Relaxed structures: ZnS0.3125Te0.6875/Zn0.9375Mg0.0625Se on GaAs(110)

Each layer is strained to the substrate's lattice, and an alloy is one quasirandom cell.

A superlattice of the two layers (Mg2S10Se32Te22Zn62), relaxed in r2SCAN:
128
Lattice="7.9917 0 0 0 11.302 0 0 0 33.1557" pbc="T T T"
Zn 4.024 0.13 0.941
Zn 0.022 5.449 0.962
S 2.017 4.206 1.067
S 6.014 4.212 1.111
Te 2.01 9.863 1.107
Te 6.035 9.893 1.087
Zn 0.02 0.227 1.24
Zn 4.017 5.512 1.174
Zn 1.869 2.915 3.017
Te 4.033 1.536 3.102
Te 0.001 6.931 3.091
S 4.052 6.882 3.13
Zn 5.844 8.364 3.147
S 7.971 1.575 3.15
Zn 6.131 3.038 3.194
Zn 2.203 8.298 3.186
Zn 0.024 0.248 5.092
Zn 4.151 5.65 5.135
Te 6.02 9.891 5.25
Zn 3.997 0.158 5.279
Te 2.016 4.21 5.27
S 5.993 4.222 5.264
Zn 7.848 5.579 5.268
Te 1.997 9.87 5.253
Zn 6.019 3.171 7.446
Te 4.034 1.547 7.456
Te 7.983 1.502 7.452
Te 4.032 6.923 7.451
Te 7.98 6.921 7.462
Zn 1.998 8.508 7.457
Zn 6.019 8.553 7.461
Zn 2.003 3.078 7.636
Zn 4.026 0.117 9.581
S 5.994 4.222 9.62
S 2.01 4.272 9.634
Zn 7.972 5.453 9.593
Zn 4.032 5.535 9.707
Te 1.993 9.878 9.654
Te 6.021 9.868 9.659
Zn 7.976 0.223 9.757
Zn 1.862 2.938 11.549
S 7.967 1.593 11.648
Te 4.024 1.56 11.702
Zn 6.129 3.047 11.703
S 4.038 6.877 11.665
Te 7.988 6.918 11.718
Zn 2.192 8.29 11.72
Zn 5.839 8.329 11.721
Zn 0.018 0.229 13.553
Zn 4.141 5.658 13.674
Te 2.006 4.21 13.834
S 5.993 4.235 13.79
Te 1.986 9.864 13.789
Te 6.014 9.89 13.798
Zn 3.985 0.142 13.853
Zn 7.848 5.604 13.93
Te 7.959 1.413 15.918
Zn 5.995 3.09 15.876
Te 4.029 7.011 15.942
Te 4.024 1.443 16.077
Zn 1.984 2.971 16.124
Te 7.971 7.017 16.092
Zn 2.002 8.595 16.066
Zn 6.002 8.651 16.091
Se 5.991 4.205 18.102
Se 1.99 9.882 18.143
Zn 7.974 11.287 18.123
Se 1.994 4.251 18.187
Zn 4.015 5.623 18.159
Se 5.988 9.882 18.175
Zn 3.997 11.271 18.218
Zn 7.966 5.607 18.264
Se 7.984 1.395 20.125
Zn 1.982 2.797 20.137
Zn 5.978 2.79 20.112
Zn 5.981 8.446 20.147
Zn 1.988 8.458 20.142
Se 3.975 1.401 20.179
Se 3.984 7.042 20.155
Se 7.981 7.051 20.213
Zn 0.005 0.002 22.141
Se 5.978 4.2 22.132
Zn 3.967 5.601 22.143
Se 5.983 9.923 22.092
Se 1.982 4.183 22.15
Zn 7.987 5.594 22.178
Se 1.987 9.864 22.158
Zn 3.97 11.299 22.17
Mg 5.974 8.451 24.147
Se 3.978 1.398 24.171
Se 7.974 1.389 24.17
Zn 1.978 2.803 24.171
Zn 5.976 2.813 24.157
Se 0.031 6.979 24.177
Se 3.929 6.97 24.174
Zn 1.98 8.436 24.156
Se 1.98 4.188 26.192
Se 5.977 4.201 26.186
Zn 3.967 5.608 26.212
Zn 7.985 5.603 26.187
Se 1.984 9.862 26.157
Se 5.979 9.915 26.204
Zn 0 11.298 26.197
Zn 3.968 11.294 26.169
Se 3.975 1.384 28.168
Se 7.982 1.38 28.215
Zn 1.981 2.774 28.18
Zn 5.977 2.784 28.193
Se 3.981 7.046 28.206
Se 7.973 7.056 28.157
Zn 1.981 8.472 28.173
Zn 5.973 8.481 28.167
Zn 0.011 5.577 30.095
Se 5.989 9.932 30.131
Zn 3.972 0.009 30.186
Se 1.993 4.178 30.167
Se 5.99 4.201 30.196
Zn 3.974 5.587 30.185
Se 1.992 9.859 30.2
Zn 0.015 0.017 30.26
Se 4.002 1.51 32.127
Se 0.06 6.877 32.138
Mg 5.992 8.309 32.056
Zn 1.986 8.36 32.145
Se 0.013 1.475 32.27
Zn 1.999 2.905 32.27
Zn 6.011 2.901 32.297
Se 3.93 6.877 32.264
